Relaxed structures from a DFT study of Cu substituting for Ru at the metastable form of the coincidence interface of RuAl(110) with O-terminated α-quartz SiO2(0001)

They can include metastable forms and reference structures, such as a clean host or a free molecule. Learned potentials proposed many of the starting structures, and made any amorphous part.

A periodic cell (Al66CuO72Ru65Si30), relaxed in r2SCAN with the first 38 atoms held:
234
Lattice="0 8.4365 0 -14.9137 0 0 -0.3775 -0.368 24.6038" pbc="T T T"
Si -12.149 1.539 21.187
Si -7.109 1.477 21.15
Si -4.589 5.694 21.161
Si -9.642 5.775 21.164
Si -2.191 1.655 21.312
Si -14.53 5.957 21.252
O -5.841 2.028 22.003
O -3.254 6.054 22.018
O -13.243 0.809 22.143
O -10.845 1.827 22.109
O -10.687 4.999 22.146
O -5.65 5.104 22.238
O -13.221 6.101 22.187
O -8.434 6.204 22.179
O -8.008 0.705 22.294
O -0.905 1.721 22.322
O -3.345 1.263 22.426
O -0.666 5.483 22.448
Al -5.066 1.272 23.49
Al -14.29 1.354 23.508
Al -2.251 5.518 23.451
Ru -9.938 3.483 23.61
Ru -6.444 3.463 23.625
Al -11.145 5.762 23.739
Ru -9.379 7.643 23.668
Ru -12.75 7.711 23.694
Ru -3.587 7.673 23.72
Al -10.987 1.09 23.755
Al -8.199 1.656 23.828
Ru -0.695 3.489 23.822
Al -8.128 5.328 23.751
Al -14.022 5.457 23.793
Ru -6.732 7.784 23.785
Al -2.129 1.328 23.922
Ru -3.637 3.45 23.909
Al -5.231 5.747 23.873
Ru -0.716 7.587 23.914
Ru -12.616 3.34 23.998
Ru -6.238 1.718 1.112
Ru -12.244 1.818 1.061
Ru -3.237 5.912 1.118
Ru -9.24 5.96 1.144
Ru -9.257 1.73 1.191
Ru -0.24 1.704 1.208
Ru -3.331 1.761 1.195
Al -7.76 3.844 1.171
Ru -12.214 5.929 1.183
Ru -6.296 5.967 1.186
Ru -0.338 6.012 1.15
Al -10.736 8.054 1.166
Al -4.751 8.057 1.208
Al -1.736 3.821 1.299
Al -13.813 3.896 1.33
Al -10.633 3.877 1.318
Al -4.84 3.867 1.257
Al -13.647 8.065 1.269
Al -7.778 8.07 1.266
Al -1.853 8.107 1.29
Al -13.679 1.732 3.33
Al -10.759 1.745 3.309
Al -7.727 1.719 3.3
Al -4.807 1.745 3.318
Al -1.784 1.727 3.309
Ru -9.216 3.827 3.346
Ru -3.276 3.835 3.323
Ru -12.226 3.85 3.344
Ru -6.288 3.855 3.308
Al -10.713 5.946 3.305
Al -4.741 5.946 3.267
Al -13.727 5.96 3.31
Al -7.789 5.971 3.302
Al -1.789 5.96 3.307
Ru -12.202 8.057 3.32
Ru -9.264 8.077 3.322
Ru -6.251 8.054 3.326
Ru -3.298 8.069 3.327
Ru -0.281 8.066 3.332
Ru -0.3 3.839 3.382
Ru -9.246 1.741 5.443
Ru -3.284 1.732 5.42
Ru -0.279 1.735 5.429
Al -10.766 3.837 5.442
Al -7.735 3.84 5.447
Al -4.753 3.844 5.39
Ru -9.248 5.935 5.438
Ru -6.252 5.947 5.378
Ru -0.306 5.947 5.425
Ru -12.22 5.952 5.422
Ru -3.259 5.958 5.405
Al -7.759 8.064 5.432
Al -4.764 8.069 5.441
Al -1.778 8.068 5.423
Ru -12.222 1.722 5.46
Ru -6.255 1.747 5.455
Al -13.688 3.841 5.474
Al -1.798 3.838 5.467
Al -13.71 8.055 5.453
Al -10.731 8.057 5.453
Al -4.746 5.972 7.413
Al -7.732 1.711 7.544
Al -1.792 1.75 7.478
Ru -3.317 3.839 7.539
Al -10.745 5.936 7.524
Al -13.745 5.953 7.479
Al -7.698 5.959 7.455
Ru -6.229 8.07 7.539
Ru -3.237 8.066 7.537
Al -13.725 1.722 7.579
Al -10.753 1.723 7.566
Al -4.733 1.722 7.597
Ru -12.219 3.841 7.639
Ru -9.223 3.82 7.556
Ru -6.219 3.82 7.554
Ru -0.274 3.835 7.557
Al -1.787 5.945 7.581
Ru -12.223 8.043 7.587
Ru -9.263 8.041 7.574
Ru -0.321 8.054 7.553
Al -1.796 3.981 9.49
Al -13.752 8.085 9.545
Al -7.754 8.08 9.511
Ru -7.702 4.003 9.596
Ru -6.089 6.005 9.605
Al -4.642 8.191 9.597
Ru -9.264 1.701 9.701
Al -13.782 3.748 9.714
Al -10.588 3.8 9.679
Al -4.782 3.757 9.712
Ru -12.334 5.89 9.711
Ru -9.172 5.945 9.664
Ru -3.446 5.95 9.675
Al -1.793 7.945 9.669
Al -10.851 8.046 9.719
Ru -6.272 1.732 9.792
Ru -0.44 1.727 9.78
Ru -3.105 1.778 9.796
Ru -0.19 5.938 9.825
Ru -12.253 1.719 9.865
Cu -6.394 8.154 11.402
Ru -10.724 5.828 11.532
Al -7.728 2.592 11.636
Ru -9.222 7.871 11.573
Ru -11.98 3.764 11.741
Al -1.914 5.741 11.688
Al -13.936 1.239 11.83
Al -4.649 1.641 11.818
Ru -10.65 1.799 11.81
Al -1.308 2.727 11.842
Al -7.38 5.848 11.858
Al -13.515 6.376 12.09
O -2.158 4.114 12.698
O -7.408 4.284 12.743
O -14.4 8.111 12.774
O -4.834 0.248 12.904
O -4.488 2.922 12.984
O -13.505 4.741 12.959
O -12.015 6.792 13.046
O -10.246 0.31 13.127
O -8.83 2.385 13.056
O -14.778 2.466 13.062
O -1.758 6.78 13.063
O -6.679 6.872 13.147
Si -3.401 3.744 13.777
Si -0.763 7.761 13.806
Si -8.32 3.638 13.947
Si -13.982 3.593 13.996
Si -11.198 7.787 14.019
Si -5.815 7.972 13.964
O -1.591 0.601 14.376
O -4.074 5.04 14.44
O -9.462 4.622 14.52
O -6.848 0.615 14.602
O -12.257 0.284 14.809
O -12.8 2.843 14.831
O -2.667 2.904 14.949
O -14.924 4.377 15.043
O -14.964 7.047 15.073
O -10.245 7.038 15.095
O -7.408 3.136 15.18
O -4.985 7.347 15.203
Si -2.052 1.572 15.594
Si -12.243 1.601 15.735
Si -9.599 5.708 15.729
Si -4.446 5.931 15.732
Si -7.021 1.683 15.787
Si -14.602 5.721 15.896
O -10.746 1.871 16.288
O -13.041 5.802 16.299
O -8.135 5.954 16.363
O -0.743 1.952 16.455
O -3.139 0.942 16.612
O -5.636 1.85 16.591
O -3.087 6.157 16.575
O -5.583 5.257 16.678
O -8.213 1.196 16.76
O -10.581 5.164 16.897
O -13.197 1.309 17.003
O -0.562 5.622 17.235
Si -9.662 1.43 17.422
Si -7.004 5.483 17.432
Si -4.46 1.237 17.5
Si -12.034 5.486 17.526
Si -14.669 1.481 17.632
Si -2.089 5.671 17.732
O -10.069 0.037 18.139
O -4.91 -0.154 18.173
O -7.436 4.106 18.173
O -2.488 4.196 18.229
O -0.289 0.092 18.261
O -12.564 4.188 18.325
O -9.579 2.611 18.523
O -11.985 6.742 18.544
O -6.887 6.638 18.561
O -4.177 2.285 18.704
O -14.611 2.59 18.806
O -2.116 6.716 18.964
Si -8.507 3.563 19.269
Si -5.933 7.715 19.286
Si -11.029 7.829 19.271
Si -3.418 3.535 19.36
Si -13.57 3.638 19.461
Si -1.131 7.881 19.475
O -6.798 0.478 19.922
O -11.903 0.586 19.907
O -4.427 4.637 19.944
O -9.251 4.825 19.926
O -14.428 4.843 20.105
O -2.069 0.546 20.174
O -7.819 2.752 20.472
O -10.218 7.124 20.472
O -5.111 7.063 20.499
O -12.736 2.942 20.643
O -2.496 3.062 20.612
O -15.017 7.332 20.59

A slab (Al66CuO72Ru65Si30, net moment 4.7 μB), relaxed in r2SCAN with the first 38 atoms held:
234
Lattice="0 8.4365 0 -14.9137 0 0 0 0 36.83" pbc="T T F"
Si -7.109 1.477 15.143
Si -12.149 1.539 15.18
Si -4.589 5.694 15.153
Si -9.642 5.775 15.157
Si -14.53 5.957 15.245
Si -2.191 1.655 15.305
O -5.841 2.028 15.995
O -3.254 6.054 16.011
O -13.243 0.809 16.136
O -10.845 1.827 16.102
O -10.687 4.999 16.139
O -5.65 5.104 16.231
O -13.221 6.101 16.18
O -8.434 6.204 16.172
O -8.008 0.705 16.287
O -0.905 1.721 16.315
O -3.345 1.263 16.419
O -0.666 5.483 16.441
Al -2.251 5.518 17.443
Al -5.066 1.272 17.483
Al -14.29 1.354 17.501
Ru -9.938 3.483 17.603
Ru -6.444 3.463 17.618
Al -10.987 1.09 17.748
Al -8.128 5.328 17.744
Al -11.145 5.762 17.732
Ru -9.379 7.643 17.661
Ru -12.75 7.711 17.687
Ru -3.587 7.673 17.713
Al -8.199 1.656 17.82
Ru -0.695 3.489 17.815
Al -14.022 5.457 17.786
Ru -6.732 7.784 17.778
Al -2.129 1.328 17.915
Ru -3.637 3.45 17.902
Al -5.231 5.747 17.865
Ru -0.716 7.587 17.907
Ru -12.616 3.34 17.99
O -3.822 2.891 6.54
O -10.697 7.762 6.5
O -8.73 2.829 6.589
O -1.264 7.031 6.574
O -6.329 7.07 6.593
O -13.502 3.03 6.668
O -4.758 2.113 7.6
O -12.024 5.124 7.562
O -2.284 6.342 7.618
O -9.629 2.009 7.653
O -7.225 6.281 7.682
O -12.548 6.458 7.765
Si -13.15 3.913 7.931
Si -11.303 7.563 7.982
Si -8.737 3.276 8.141
Si -3.821 3.349 8.09
Si -6.302 7.539 8.138
Si -1.308 7.548 8.105
O -1.893 0.548 8.484
O -12.094 0.376 8.634
O -4.468 4.713 8.589
O -6.962 0.453 8.656
O -9.455 4.585 8.673
O -14.402 4.665 8.666
O -12.458 2.996 9.101
O -7.485 2.983 9.125
O -2.607 3.001 9.091
O -10.19 7.08 9.075
O -5.051 7.221 9.112
O -0.148 7.215 9.168
Si -12.057 1.57 9.707
Si -2.03 1.615 9.684
Si -4.547 5.823 9.748
Si -6.997 1.594 9.788
Si -14.495 5.814 9.77
Si -9.589 5.758 9.76
O -10.56 1.693 10.328
O -0.614 1.909 10.382
O -8.135 6.031 10.436
O -5.543 1.827 10.462
O -13.072 6.062 10.488
O -3.117 6.084 10.459
O -3.046 1.03 10.81
O -8.038 1.142 10.943
O -13.062 1.203 10.949
O -5.605 5.308 10.861
O -0.61 5.371 10.948
O -10.582 5.279 10.956
Si -9.539 1.323 11.507
Si -4.47 1.254 11.525
Si -7.061 5.506 11.523
Si -14.529 1.446 11.557
Si -12.03 5.561 11.597
Si -2.06 5.598 11.58
O -4.973 8.287 12.148
O -7.489 4.095 12.196
O -2.527 4.179 12.2
O -9.949 8.375 12.235
O -0.193 0.1 12.255
O -12.524 4.218 12.346
O -9.569 2.526 12.597
O -4.301 2.31 12.749
O -14.516 2.57 12.733
O -6.953 6.621 12.694
O -11.962 6.724 12.719
O -2.001 6.703 12.778
Si -8.538 3.542 13.298
Si -3.448 3.535 13.342
Si -5.948 7.715 13.303
Si -10.984 7.83 13.34
Si -13.545 3.64 13.443
Si -1.098 7.883 13.409
O -6.798 0.495 13.923
O -11.863 0.619 13.9
O -4.43 4.652 13.942
O -9.295 4.821 13.919
O -14.431 4.823 14.111
O -2.048 0.527 14.165
O -7.826 2.78 14.526
O -5.09 7.087 14.512
O -2.516 3.05 14.593
O -10.2 7.173 14.587
O -0.129 7.316 14.581
O -12.749 2.947 14.667
Ru -6.612 1.346 19.709
Ru -12.63 1.454 19.654
Ru -3.617 5.541 19.721
Ru -9.618 5.59 19.741
Al -11.115 7.683 19.75
Ru -0.627 1.334 19.806
Ru -9.633 1.359 19.781
Ru -3.714 1.392 19.794
Al -8.131 3.476 19.764
Ru -12.594 5.538 19.766
Ru -6.673 5.599 19.784
Ru -0.727 5.641 19.75
Al -5.126 7.685 19.806
Al -2.126 3.45 19.9
Al -14.216 3.522 19.937
Al -10.998 3.5 19.914
Al -5.22 3.499 19.858
Al -14.036 7.692 19.857
Al -8.154 7.698 19.858
Al -2.238 7.738 19.887
Al -8.107 1.346 21.878
Al -14.085 1.366 21.927
Al -11.137 1.379 21.883
Al -5.177 1.373 21.923
Al -2.173 1.358 21.911
Ru -12.609 3.481 21.93
Ru -9.583 3.463 21.938
Ru -6.667 3.482 21.919
Ru -3.668 3.468 21.938
Al -14.119 5.59 21.899
Al -11.095 5.575 21.895
Al -8.154 5.604 21.901
Al -5.13 5.576 21.876
Al -2.184 5.591 21.925
Ru -12.59 7.69 21.892
Ru -9.648 7.702 21.901
Ru -6.63 7.686 21.915
Ru -3.678 7.695 21.931
Ru -0.673 7.694 21.929
Ru -0.698 3.474 21.984
Ru -12.606 1.367 24.015
Ru -9.628 1.372 24.008
Ru -6.653 1.371 24.034
Ru -3.658 1.364 24.033
Ru -0.685 1.37 24.042
Al -11.116 3.477 24.024
Al -5.15 3.466 24.04
Ru -12.613 5.58 23.996
Ru -9.622 5.574 24.021
Ru -6.629 5.572 24.006
Ru -3.671 5.587 24.034
Ru -0.689 5.582 24.031
Al -14.098 7.694 24.029
Al -11.132 7.69 24.01
Al -8.141 7.689 23.996
Al -5.149 7.697 24.028
Al -2.165 7.691 24.039
Al -14.094 3.473 24.058
Al -8.122 3.476 24.061
Al -2.195 3.475 24.082
Al -14.089 1.367 26.144
Al -11.127 1.372 26.1
Al -8.154 1.351 26.116
Al -5.147 1.368 26.131
Ru -12.587 3.481 26.142
Al -14.098 5.589 26.098
Al -11.137 5.577 26.083
Al -8.088 5.59 26.094
Al -5.169 5.574 26.131
Ru -12.617 7.693 26.13
Ru -9.657 7.675 26.099
Ru -6.632 7.694 26.103
Ru -3.656 7.697 26.137
Al -2.18 1.373 26.172
Ru -9.575 3.484 26.191
Ru -6.673 3.461 26.209
Ru -3.693 3.47 26.178
Ru -0.682 3.476 26.166
Al -2.193 5.579 26.166
Ru -0.68 7.697 26.153
Al -8.173 7.725 28.053
Ru -9.68 1.332 28.227
Ru -6.643 1.343 28.246
Al -14.076 3.48 28.185
Al -11.025 3.477 28.24
Al -2.157 3.487 28.197
Ru -9.651 5.611 28.188
Al -5.117 7.648 28.178
Al -14.058 7.714 28.213
Al -11.207 7.709 28.246
Al -2.204 7.686 28.187
Ru -0.657 1.345 28.343
Ru -12.579 1.402 28.29
Al -5.232 3.491 28.308
Ru -12.582 5.58 28.256
Ru -6.665 5.626 28.319
Ru -3.705 5.551 28.31
Ru -0.628 5.616 28.304
Ru -3.707 1.392 28.375
Ru -8.11 3.459 28.422
Al -2.171 5.579 30.133
Al -5.24 0.901 30.241
Al -2.154 1.372 30.177
Al -8.203 1.467 30.202
Al -14.064 5.242 30.249
Ru -6.953 7.531 30.151
Ru -9.511 7.631 30.219
Cu -11.074 1.288 30.328
Al -14.031 1.744 30.265
Ru -12.369 3.544 30.324
Al -8.314 5.238 30.268
Ru -11.033 5.711 30.257

A slab (Al66CuO72Ru65Si30, net moment 4.9 μB), relaxed in r2SCAN with the first 38 atoms held:
234
Lattice="0 8.4365 0 -14.9137 0 0 0 0 36.83" pbc="T T F"
Si -7.109 1.477 15.143
Si -12.149 1.539 15.18
Si -4.589 5.694 15.153
Si -9.642 5.775 15.157
Si -14.53 5.957 15.245
Si -2.191 1.655 15.305
O -5.841 2.028 15.995
O -3.254 6.054 16.011
O -13.243 0.809 16.136
O -10.845 1.827 16.102
O -10.687 4.999 16.139
O -5.65 5.104 16.231
O -13.221 6.101 16.18
O -8.434 6.204 16.172
O -8.008 0.705 16.287
O -0.905 1.721 16.315
O -3.345 1.263 16.419
O -0.666 5.483 16.441
Al -2.251 5.518 17.443
Al -5.066 1.272 17.483
Al -14.29 1.354 17.501
Ru -9.938 3.483 17.603
Ru -6.444 3.463 17.618
Al -10.987 1.09 17.748
Al -8.128 5.328 17.744
Al -11.145 5.762 17.732
Ru -9.379 7.643 17.661
Ru -12.75 7.711 17.687
Ru -3.587 7.673 17.713
Al -8.199 1.656 17.82
Ru -0.695 3.489 17.815
Al -14.022 5.457 17.786
Ru -6.732 7.784 17.778
Al -2.129 1.328 17.915
Ru -3.637 3.45 17.902
Al -5.231 5.747 17.865
Ru -0.716 7.587 17.907
Ru -12.616 3.34 17.99
O -3.822 2.891 6.54
O -10.699 7.763 6.498
O -8.729 2.828 6.588
O -1.263 7.032 6.572
O -6.328 7.071 6.592
O -13.501 3.029 6.669
O -4.759 2.113 7.6
O -12.023 5.123 7.562
O -2.283 6.342 7.617
O -9.629 2.009 7.651
O -7.224 6.282 7.68
O -12.547 6.458 7.765
Si -13.15 3.913 7.931
Si -11.303 7.563 7.981
Si -8.736 3.276 8.14
Si -3.821 3.349 8.089
Si -6.301 7.54 8.137
Si -1.307 7.548 8.104
O -1.893 0.548 8.483
O -12.094 0.377 8.634
O -4.468 4.713 8.588
O -6.962 0.453 8.655
O -9.455 4.585 8.672
O -14.402 4.665 8.666
O -12.458 2.996 9.101
O -7.485 2.983 9.125
O -2.607 3.001 9.09
O -10.189 7.08 9.073
O -5.05 7.222 9.111
O -0.148 7.215 9.167
Si -12.057 1.57 9.707
Si -2.03 1.615 9.683
Si -4.547 5.823 9.748
Si -6.997 1.594 9.787
Si -14.495 5.815 9.769
Si -9.589 5.758 9.759
O -10.559 1.693 10.328
O -0.613 1.909 10.382
O -8.135 6.031 10.435
O -5.543 1.827 10.462
O -13.072 6.062 10.488
O -3.117 6.085 10.458
O -3.046 1.03 10.81
O -8.038 1.141 10.943
O -13.062 1.203 10.948
O -5.605 5.308 10.86
O -0.61 5.371 10.947
O -10.582 5.279 10.954
Si -9.539 1.323 11.507
Si -4.47 1.254 11.524
Si -7.061 5.506 11.522
Si -14.528 1.446 11.557
Si -12.03 5.561 11.596
Si -2.06 5.598 11.58
O -4.973 8.287 12.148
O -7.489 4.095 12.196
O -2.527 4.18 12.199
O -9.948 8.375 12.236
O -0.193 0.1 12.255
O -12.524 4.218 12.346
O -9.568 2.527 12.596
O -4.301 2.31 12.748
O -14.515 2.57 12.732
O -6.953 6.622 12.693
O -11.962 6.725 12.718
O -2.001 6.704 12.778
Si -8.537 3.542 13.297
Si -3.447 3.535 13.342
Si -5.948 7.715 13.303
Si -10.984 7.83 13.34
Si -13.544 3.64 13.443
Si -1.098 7.883 13.409
O -6.798 0.495 13.923
O -11.862 0.619 13.9
O -4.43 4.652 13.943
O -9.295 4.821 13.919
O -14.431 4.824 14.111
O -2.048 0.527 14.164
O -7.825 2.78 14.526
O -5.09 7.086 14.511
O -2.516 3.05 14.593
O -10.2 7.173 14.587
O -0.129 7.316 14.581
O -12.749 2.947 14.666
Ru -6.613 1.346 19.708
Ru -12.629 1.453 19.654
Ru -3.618 5.54 19.724
Ru -9.618 5.59 19.741
Al -11.116 7.682 19.75
Ru -0.627 1.333 19.805
Ru -9.633 1.359 19.78
Ru -3.714 1.391 19.792
Al -8.131 3.476 19.764
Ru -12.595 5.537 19.766
Ru -6.673 5.599 19.784
Ru -0.727 5.639 19.752
Al -5.126 7.684 19.806
Al -2.127 3.449 19.9
Al -14.216 3.521 19.937
Al -10.998 3.5 19.914
Al -5.219 3.499 19.858
Al -14.036 7.691 19.857
Al -8.154 7.697 19.857
Al -2.238 7.735 19.887
Al -8.107 1.347 21.874
Al -14.084 1.365 21.923
Al -11.137 1.378 21.881
Al -5.172 1.372 21.916
Al -2.177 1.356 21.904
Ru -12.609 3.482 21.931
Ru -9.584 3.465 21.939
Ru -6.666 3.482 21.918
Ru -3.667 3.469 21.939
Al -14.12 5.589 21.902
Al -11.095 5.575 21.897
Al -8.153 5.604 21.903
Al -5.136 5.575 21.884
Al -2.181 5.589 21.932
Ru -12.59 7.688 21.892
Ru -9.648 7.701 21.9
Ru -6.629 7.686 21.914
Ru -3.678 7.691 21.932
Ru -0.673 7.692 21.93
Ru -0.698 3.472 21.984
Ru -12.605 1.366 24.009
Ru -9.628 1.374 23.998
Ru -6.641 1.371 24.018
Ru -3.656 1.362 24.032
Ru -0.692 1.367 24.032
Al -11.115 3.477 24.027
Al -5.15 3.469 24.041
Ru -12.614 5.578 24.001
Ru -9.62 5.576 24.028
Ru -6.641 5.572 24.021
Ru -3.672 5.585 24.036
Ru -0.681 5.578 24.042
Al -14.097 7.692 24.028
Al -11.133 7.689 24.006
Al -8.139 7.692 23.994
Al -5.15 7.693 24.028
Al -2.165 7.685 24.039
Al -14.094 3.47 24.058
Al -8.122 3.474 24.061
Al -2.195 3.477 24.083
Al -14.108 1.359 26.108
Al -11.125 1.377 26.088
Al -8.122 1.355 26.069
Al -5.148 1.368 26.125
Ru -12.588 3.467 26.143
Al -14.08 5.583 26.135
Al -11.136 5.578 26.089
Al -8.119 5.594 26.142
Al -5.171 5.572 26.136
Ru -12.616 7.7 26.129
Ru -9.658 7.701 26.092
Ru -6.631 7.685 26.105
Ru -3.657 7.693 26.137
Al -2.18 1.367 26.168
Ru -9.571 3.482 26.196
Ru -6.674 3.471 26.208
Ru -3.691 3.469 26.178
Ru -0.681 3.471 26.167
Al -2.193 5.573 26.172
Ru -0.681 7.684 26.153
Al -8.179 7.717 28.043
Ru -9.646 1.357 28.196
Ru -6.661 1.354 28.226
Al -14.073 3.466 28.189
Al -11.025 3.478 28.242
Al -2.157 3.478 28.196
Ru -9.691 5.636 28.216
Al -14.058 7.678 28.211
Al -11.201 7.695 28.242
Al -5.113 7.669 28.18
Al -2.204 7.679 28.186
Ru -0.647 1.329 28.334
Ru -12.589 1.37 28.267
Al -5.237 3.483 28.305
Ru -3.715 5.549 28.309
Ru -12.568 5.556 28.27
Ru -0.64 5.599 28.32
Ru -3.704 1.393 28.373
Ru -8.106 3.515 28.433
Ru -6.645 5.65 28.354
Al -2.181 5.57 30.135
Ru -6.973 7.586 30.144
Al -5.258 0.956 30.231
Al -2.149 1.363 30.173
Al -8.192 1.581 30.215
Al -14.014 5.23 30.241
Ru -9.498 7.761 30.227
Ru -11.031 1.254 30.265
Al -14.063 1.719 30.269
Ru -12.365 3.421 30.326
Al -8.344 5.314 30.26
Cu -11.091 5.687 30.323

A slab (Al66CuO72Ru65Si30, net moment 7.4 μB), relaxed in r2SCAN with the first 38 atoms held:
234
Lattice="0 8.4365 0 -14.9137 0 0 0 0 36.83" pbc="T T F"
Si -7.109 1.477 15.143
Si -12.149 1.539 15.18
Si -4.589 5.694 15.153
Si -9.642 5.775 15.157
Si -14.53 5.957 15.245
Si -2.191 1.655 15.305
O -5.841 2.028 15.995
O -3.254 6.054 16.011
O -13.243 0.809 16.136
O -10.845 1.827 16.102
O -10.687 4.999 16.139
O -5.65 5.104 16.231
O -13.221 6.101 16.18
O -8.434 6.204 16.172
O -8.008 0.705 16.287
O -0.905 1.721 16.315
O -3.345 1.263 16.419
O -0.666 5.483 16.441
Al -2.251 5.518 17.443
Al -5.066 1.272 17.483
Al -14.29 1.354 17.501
Ru -9.938 3.483 17.603
Ru -6.444 3.463 17.618
Al -10.987 1.09 17.748
Al -8.128 5.328 17.744
Al -11.145 5.762 17.732
Ru -9.379 7.643 17.661
Ru -12.75 7.711 17.687
Ru -3.587 7.673 17.713
Al -8.199 1.656 17.82
Ru -0.695 3.489 17.815
Al -14.022 5.457 17.786
Ru -6.732 7.784 17.778
Al -2.129 1.328 17.915
Ru -3.637 3.45 17.902
Al -5.231 5.747 17.865
Ru -0.716 7.587 17.907
Ru -12.616 3.34 17.99
O -3.821 2.892 6.539
O -10.695 7.763 6.499
O -8.73 2.83 6.587
O -1.263 7.032 6.572
O -6.329 7.069 6.592
O -13.499 3.031 6.668
O -4.758 2.113 7.599
O -12.021 5.124 7.565
O -2.283 6.342 7.616
O -9.629 2.01 7.651
O -7.225 6.28 7.682
O -12.546 6.458 7.764
Si -13.149 3.914 7.931
Si -11.302 7.564 7.981
Si -8.736 3.277 8.139
Si -3.821 3.35 8.089
Si -6.301 7.539 8.137
Si -1.307 7.548 8.104
O -1.893 0.547 8.483
O -12.094 0.377 8.633
O -4.467 4.713 8.588
O -6.962 0.452 8.655
O -9.453 4.587 8.671
O -14.401 4.665 8.665
O -12.457 2.996 9.101
O -7.485 2.983 9.123
O -2.606 3.001 9.09
O -10.19 7.081 9.075
O -5.051 7.221 9.111
O -0.147 7.215 9.167
Si -12.057 1.57 9.707
Si -2.03 1.614 9.683
Si -4.547 5.823 9.748
Si -6.997 1.594 9.787
Si -14.495 5.814 9.769
Si -9.589 5.758 9.759
O -10.559 1.693 10.328
O -0.614 1.909 10.382
O -8.134 6.032 10.435
O -5.543 1.827 10.46
O -13.072 6.061 10.487
O -3.117 6.085 10.458
O -3.046 1.03 10.81
O -8.037 1.142 10.942
O -13.062 1.202 10.948
O -5.605 5.308 10.859
O -0.61 5.371 10.947
O -10.581 5.277 10.953
Si -9.538 1.324 11.506
Si -4.47 1.254 11.524
Si -7.06 5.506 11.522
Si -14.528 1.446 11.556
Si -12.029 5.561 11.596
Si -2.06 5.599 11.58
O -4.973 8.287 12.148
O -7.488 4.095 12.196
O -2.527 4.18 12.199
O -9.947 8.375 12.236
O -0.192 0.1 12.255
O -12.523 4.219 12.347
O -9.568 2.527 12.596
O -4.301 2.311 12.748
O -14.515 2.571 12.731
O -6.952 6.621 12.694
O -11.961 6.726 12.716
O -2 6.704 12.778
Si -8.537 3.542 13.297
Si -3.448 3.535 13.341
Si -5.947 7.715 13.303
Si -10.984 7.83 13.34
Si -13.544 3.64 13.443
Si -1.098 7.883 13.409
O -6.798 0.495 13.923
O -11.862 0.62 13.9
O -4.43 4.652 13.942
O -9.294 4.822 13.919
O -14.431 4.823 14.111
O -2.047 0.527 14.164
O -7.825 2.78 14.526
O -5.089 7.087 14.512
O -2.517 3.05 14.592
O -10.201 7.173 14.587
O -0.129 7.316 14.581
O -12.749 2.947 14.666
Ru -6.613 1.347 19.709
Ru -12.629 1.453 19.655
Ru -3.618 5.541 19.722
Ru -9.619 5.59 19.741
Ru -0.627 1.333 19.805
Ru -9.633 1.359 19.781
Ru -3.715 1.392 19.792
Al -8.133 3.476 19.764
Ru -12.594 5.538 19.767
Ru -6.674 5.599 19.784
Ru -0.727 5.641 19.75
Al -11.117 7.683 19.751
Al -5.127 7.685 19.806
Al -14.216 3.522 19.938
Al -10.999 3.5 19.915
Al -5.221 3.5 19.857
Al -2.126 3.45 19.901
Al -14.036 7.692 19.858
Al -8.154 7.698 19.857
Al -2.238 7.737 19.886
Al -8.107 1.347 21.875
Al -14.082 1.365 21.927
Al -11.14 1.377 21.884
Al -5.175 1.372 21.919
Al -2.178 1.357 21.903
Ru -12.609 3.481 21.933
Ru -9.586 3.464 21.941
Ru -6.668 3.482 21.918
Ru -3.67 3.468 21.935
Al -14.117 5.59 21.902
Al -11.098 5.575 21.898
Al -8.154 5.603 21.902
Al -5.133 5.576 21.88
Al -2.187 5.589 21.925
Ru -12.59 7.689 21.893
Ru -9.648 7.701 21.9
Ru -6.631 7.686 21.915
Ru -3.679 7.693 21.929
Ru -0.674 7.692 21.929
Ru -0.697 3.473 21.985
Ru -12.606 1.359 24.014
Ru -9.625 1.378 23.999
Ru -6.648 1.369 24.026
Ru -3.658 1.362 24.033
Ru -0.695 1.369 24.03
Al -11.125 3.477 24.035
Al -5.151 3.467 24.038
Ru -12.614 5.587 24.002
Ru -9.619 5.571 24.021
Ru -6.634 5.574 24.014
Ru -3.673 5.585 24.037
Ru -0.691 5.578 24.031
Al -14.102 7.693 24.031
Al -11.128 7.689 24.01
Al -8.147 7.69 23.996
Al -5.147 7.695 24.025
Al -2.169 7.687 24.038
Al -14.085 3.471 24.064
Al -8.121 3.476 24.062
Al -2.203 3.476 24.075
Al -14.12 1.366 26.109
Al -11.105 1.378 26.085
Al -8.141 1.354 26.096
Al -5.148 1.367 26.13
Al -14.111 5.579 26.103
Al -11.117 5.571 26.078
Al -8.103 5.591 26.118
Al -5.172 5.572 26.141
Ru -12.62 7.694 26.142
Ru -9.658 7.687 26.103
Ru -6.629 7.69 26.096
Ru -3.659 7.694 26.139
Al -2.182 1.367 26.176
Ru -12.588 3.472 26.172
Ru -9.568 3.482 26.199
Ru -6.67 3.464 26.202
Ru -3.694 3.468 26.176
Ru -0.697 3.472 26.155
Al -2.193 5.577 26.175
Ru -0.689 7.69 26.154
Al -8.155 7.725 28.033
Ru -9.664 1.341 28.248
Ru -12.575 1.413 28.25
Ru -6.652 1.352 28.237
Al -14.141 3.472 28.173
Al -2.173 3.482 28.197
Ru -12.565 5.538 28.241
Ru -9.667 5.626 28.23
Al -14.088 7.695 28.187
Al -11.205 7.702 28.216
Al -5.125 7.655 28.18
Al -2.198 7.681 28.186
Al -10.968 3.478 28.272
Al -5.231 3.49 28.303
Ru -6.668 5.635 28.343
Ru -3.708 5.554 28.312
Ru -0.627 5.599 28.345
Ru -0.643 1.344 28.372
Ru -3.708 1.384 28.376
Ru -8.098 3.488 28.433
Al -2.198 5.582 30.149
Al -5.259 0.932 30.242
Al -2.173 1.349 30.186
Al -8.181 1.55 30.227
Cu -12.438 3.48 30.237
Al -13.948 5.469 30.239
Ru -6.989 7.56 30.159
Ru -9.523 7.699 30.192
Ru -11.203 1.11 30.315
Al -13.948 1.479 30.265
Al -8.338 5.247 30.291
Ru -11.175 5.866 30.297
